Relaxed surfaces of RhCo7Sc8 (Pm-3m)

Miller indices refer to the conventional cell with roughly a = 6.1 Å. A slab's termination, or an adsorbate's site, needn't be the most stable one. Unless it was free, the lattice is the bulk crystal's, which may come from another functional.

A (110) slab (21 Co, 3 Rh and 24 Sc atoms), relaxed in LDA with the first 16 atoms held:
48
Lattice="6.0994 0 0 0 8.6259 0 0 0 25.7044" pbc="T T F"
Rh 0 0 11.763
Co 3.05 0 11.763
Sc 1.54 2.178 11.763
Sc 4.559 2.178 11.763
Co 0 4.313 11.763
Co 3.05 4.313 11.763
Sc 1.54 6.447 11.763
Sc 4.559 6.447 11.763
Sc 1.54 0 13.941
Sc 4.559 0 13.941
Co 0 2.156 13.919
Co 3.05 2.156 13.919
Sc 1.54 4.313 13.897
Sc 4.559 4.313 13.897
Co 0 6.469 13.919
Co 3.05 6.469 13.919
Sc 1.537 2.12 7.399
Sc 4.562 2.12 7.399
Sc 1.537 6.506 7.399
Sc 4.562 6.506 7.399
Rh 0 4.313 7.548
Co 0 0 7.686
Co 3.05 0 7.655
Co 3.05 4.313 7.681
Sc 1.545 0 9.592
Sc 4.555 0 9.592
Co 0 2.147 9.564
Co 3.05 2.162 9.559
Sc 1.536 4.313 9.61
Sc 4.564 4.313 9.61
Co 0 6.479 9.564
Co 3.05 6.464 9.559
Co 0 0 16.127
Co 3.05 0 16.134
Sc 1.54 2.131 16.077
Sc 4.56 2.131 16.077
Rh 0 4.313 16.101
Co 3.05 4.313 16.124
Sc 1.54 6.495 16.077
Sc 4.56 6.495 16.077
Co 0 2.135 18.011
Co 3.05 2.172 18.011
Co 0 6.491 18.011
Co 3.05 6.454 18.011
Sc 1.52 0 18.283
Sc 4.579 0 18.283
Sc 1.545 4.313 18.302
Sc 4.555 4.313 18.302

A (111) slab (42 Co, 6 Rh and 48 Sc atoms), relaxed in LDA with the first 32 atoms held:
96
Lattice="8.6259 0 0 0 14.9405 0 0 0 24.5932" pbc="T T F"
Co 0 2.49 10.972
Co 4.313 2.49 10.972
Co 2.156 6.225 10.972
Co 6.469 6.225 10.972
Co 0 9.96 10.972
Co 4.313 9.96 10.972
Co 2.156 13.695 10.972
Co 6.469 13.695 10.972
Sc 2.178 1.258 11.843
Sc 6.447 1.258 11.843
Sc 4.313 4.955 11.843
Sc 2.134 8.728 11.843
Sc 6.491 8.728 11.843
Sc 0 12.425 11.843
Sc 0 4.98 11.879
Sc 4.313 12.45 11.879
Rh 0 0 12.732
Co 4.313 0 12.732
Co 2.156 3.735 12.732
Co 6.469 3.735 12.732
Co 0 7.47 12.732
Rh 4.313 7.47 12.732
Co 2.156 11.205 12.732
Co 6.469 11.205 12.732
Sc 0 2.515 13.622
Sc 4.313 2.49 13.586
Sc 2.134 6.213 13.622
Sc 6.491 6.213 13.622
Sc 0 9.96 13.586
Sc 4.313 9.986 13.622
Sc 2.178 13.683 13.622
Sc 6.447 13.683 13.622
Co 0.904 0.501 7.698
Co 2.121 2.558 7.671
Co 3.409 7.971 7.698
Co 2.192 10.028 7.671
Co 3.375 0.392 7.751
Co 0.938 7.862 7.751
Co 6.197 4.41 7.951
Co 6.742 11.88 7.951
Sc 2.28 5.916 8.145
Sc 6.516 6.613 8.124
Sc 2.033 13.387 8.145
Sc 6.423 14.083 8.124
Sc 4.476 2.501 8.219
Sc 8.388 2.555 8.215
Sc 4.551 10.026 8.215
Sc 8.463 9.971 8.219
Rh 8.584 5.04 9.134
Rh 4.355 12.51 9.134
Co 4.394 5.009 9.256
Co 8.545 12.48 9.256
Co 2.14 1.213 9.45
Co 6.458 1.287 9.372
Co 2.173 8.684 9.45
Co 6.481 8.758 9.372
Sc 2.163 3.684 10.04
Sc 4.298 7.462 10.018
Sc 2.149 11.155 10.04
Sc 0.015 14.932 10.018
Sc 4.272 0 10.078
Sc 0.041 7.471 10.078
Sc 6.465 3.778 10.184
Sc 6.473 11.249 10.184
Co 6.474 1.242 14.546
Co 4.314 4.986 14.545
Co 6.465 8.712 14.546
Co -0.001 12.456 14.545
Co 2.151 1.242 14.553
Co 8.625 4.979 14.561
Co 2.161 8.712 14.553
Co 4.314 12.45 14.561
Sc 0.001 -0.001 15.371
Sc 2.142 3.744 15.371
Sc 6.485 3.745 15.373
Sc 0 7.452 15.37
Sc 4.312 7.469 15.371
Sc 2.171 11.215 15.371
Sc 6.454 11.215 15.373
Sc 4.313 14.922 15.37
Co 8.624 2.486 16.112
Co 2.16 6.227 16.114
Co 6.466 6.227 16.113
Co 4.315 9.956 16.112
Co 2.153 13.697 16.114
Co 6.473 13.698 16.113
Rh 4.316 2.49 16.222
Rh 8.623 9.96 16.222
Sc 2.087 1.202 17.079
Sc 6.542 1.206 17.081
Sc 0.001 4.981 17.079
Sc 4.314 5.063 17.081
Sc 2.226 8.673 17.079
Sc 6.397 8.676 17.081
Sc 4.312 12.452 17.079
Sc 8.625 12.533 17.081

A (321) slab (49 Co, 7 Rh and 56 Sc atoms), relaxed in LDA with the first 48 atoms held:
112
Lattice="10.5645 0 0 3.5215 13.1763 0 0 0 25.5375" pbc="T T F"
Co 3.522 4.706 10.727
Sc 6.154 4.687 10.71
Co 8.804 4.706 10.727
Sc 11.454 4.725 10.744
Co 5.282 11.294 10.727
Sc 7.896 11.294 10.727
Rh 10.565 11.294 10.727
Sc 13.233 11.294 10.727
Co 1.761 2.353 11.542
Sc 4.411 2.358 11.517
Co 7.043 2.353 11.542
Co 3.522 8.941 11.542
Co 8.804 8.941 11.542
Sc 6.154 8.965 11.534
Sc 9.675 2.348 11.567
Sc 11.454 8.917 11.55
Sc 6.154 13.157 12.34
Co 0 0 12.357
Co 5.282 0 12.357
Sc 7.932 0.019 12.374
Co 1.761 6.588 12.357
Sc 4.375 6.588 12.357
Rh 7.043 6.588 12.357
Sc 9.711 6.588 12.357
Sc 4.411 10.828 13.147
Co 5.282 4.235 13.172
Sc 7.932 4.211 13.18
Co 10.565 4.235 13.172
Sc 2.632 4.259 13.164
Co 7.043 10.823 13.172
Sc 9.675 10.819 13.197
Co 12.325 10.823 13.172
Sc 0.853 1.882 13.987
Rh 3.522 1.882 13.987
Sc 6.19 1.882 13.987
Co 8.804 1.882 13.987
Sc 2.632 8.451 13.971
Co 5.282 8.47 13.987
Sc 7.932 8.49 14.004
Co 10.565 8.47 13.987
Co 3.522 6.118 14.802
Sc 6.154 6.113 14.827
Co 8.804 6.118 14.802
Sc 11.454 6.122 14.777
Co 5.282 12.706 14.802
Sc 7.932 12.682 14.811
Co 10.565 12.706 14.802
Sc 13.197 12.73 14.794
Sc 9.821 0.885 7.501
Sc 4.571 1.013 7.544
Sc 6.334 7.609 7.547
Sc 11.556 7.604 7.551
Rh 3.715 7.391 7.693
Co 7.285 0.635 7.917
Co 1.986 0.733 7.929
Co 9.022 7.353 7.858
Sc 4.506 5.07 8.197
Sc 9.742 5.14 8.189
Sc 11.575 11.604 8.155
Sc 6.265 11.67 8.186
Co 1.782 5.328 8.507
Co 7.074 5.364 8.486
Co 3.574 11.933 8.474
Co 8.855 11.993 8.458
Sc 7.79 2.848 8.971
Sc 2.592 2.86 9.038
Sc 4.305 9.47 9.029
Sc 9.537 9.453 8.974
Rh 10.509 2.79 9.092
Co 5.216 2.785 9.176
Co 6.959 9.376 9.19
Co 12.252 9.358 9.184
Co 3.571 0.469 9.882
Co 8.848 0.463 9.877
Co 5.333 7.066 9.886
Co 10.617 7.078 9.885
Sc 0.925 0.441 10.002
Sc 6.188 0.49 10.003
Sc 2.691 7.038 9.982
Sc 7.987 7.054 9.966
Sc 4.373 3.809 15.545
Sc 9.638 3.771 15.528
Sc 6.143 10.367 15.532
Sc 11.373 10.374 15.525
Co 1.717 3.747 15.639
Co 6.997 3.758 15.644
Rh 3.472 10.343 15.61
Co 8.748 10.35 15.659
Co 5.365 1.462 16.341
Co 10.643 1.46 16.35
Co 7.124 8.048 16.341
Co 12.393 8.032 16.351
Sc 8.036 1.36 16.535
Sc 9.781 7.992 16.513
Sc 2.763 1.345 16.565
Sc 4.552 7.957 16.558
Co 5.236 5.465 17.078
Co 6.963 12.03 17.065
Co 12.237 12.031 17.069
Rh 10.527 5.534 17.167
Sc 2.603 5.756 17.339
Sc 7.794 5.761 17.348
Sc 9.559 12.356 17.342
Sc 4.286 12.347 17.354
Co 3.284 3.502 17.611
Co 8.548 3.499 17.604
Co 10.332 10.142 17.624
Co 5.096 10.135 17.679
Sc 6.003 3.223 17.978
Sc 11.309 3.19 17.982
Sc 7.76 9.814 17.993
Sc 13.023 9.794 17.997

A (211) slab (35 Co, 5 Rh and 40 Sc atoms), relaxed in LDA with the first 24 atoms held:
80
Lattice="8.6259 0 0 0 10.5645 0 0 0 27.3758" pbc="T T F"
Co 0 1.761 12.43
Co 4.313 1.761 12.43
Sc 0 4.375 12.43
Sc 4.313 4.411 12.405
Rh 0 7.043 12.43
Co 4.313 7.043 12.43
Sc 0 9.711 12.43
Sc 4.313 9.675 12.456
Co 2.156 0 13.675
Co 6.469 0 13.675
Sc 2.134 2.632 13.663
Sc 6.491 2.632 13.663
Co 2.156 5.282 13.675
Co 6.469 5.282 13.675
Sc 2.178 7.932 13.688
Sc 6.447 7.932 13.688
Sc 0 0.889 14.895
Sc 4.313 0.853 14.92
Co 0 3.522 14.92
Rh 4.313 3.522 14.92
Sc 0 6.154 14.946
Sc 4.313 6.19 14.92
Co 0 8.804 14.92
Co 4.313 8.804 14.92
Sc 0 6.396 7.542
Sc 0 1.058 7.554
Rh 0 3.784 7.739
Co 0 9.086 7.907
Sc 2.284 4.457 8.619
Sc 6.342 4.457 8.619
Sc 2.216 9.692 8.581
Sc 6.41 9.692 8.581
Co 2 1.752 8.896
Co 6.626 1.752 8.896
Co 1.979 7.04 8.886
Co 6.647 7.04 8.886
Sc 4.313 7.759 9.846
Co 0 0.065 9.927
Sc 4.313 2.558 9.889
Co 0 5.343 9.936
Rh 4.313 10.48 9.929
Sc 0 2.719 10.031
Co 4.313 5.186 10.002
Sc 0 8.013 10.016
Sc 2.134 0.863 11.182
Sc 6.492 0.863 11.182
Co 2.198 3.53 11.154
Co 6.428 3.53 11.154
Sc 2.175 6.13 11.173
Sc 6.451 6.13 11.173
Co 2.207 8.803 11.16
Co 6.419 8.803 11.16
Co 2.21 1.751 16.195
Co 6.415 1.751 16.195
Sc 2.131 4.434 16.184
Sc 6.495 4.434 16.184
Co 2.217 7.038 16.193
Co 6.409 7.038 16.193
Sc 2.188 9.693 16.155
Sc 6.438 9.693 16.155
Sc 0 2.595 17.304
Co 4.313 5.396 17.341
Sc 0 7.826 17.289
Co 4.313 0.111 17.353
Co 0 5.219 17.436
Rh 0 10.504 17.377
Sc 4.313 8.067 17.519
Sc 4.313 2.792 17.557
Co 1.976 3.49 18.476
Co 6.65 3.49 18.476
Co 1.979 8.762 18.478
Co 6.647 8.762 18.478
Sc 2.27 0.842 18.749
Sc 6.356 0.842 18.749
Sc 2.275 6.108 18.737
Sc 6.351 6.108 18.737
Co 0 1.518 19.439
Co 0 6.744 19.361
Sc 0 4.174 19.812
Sc 0 9.435 19.812
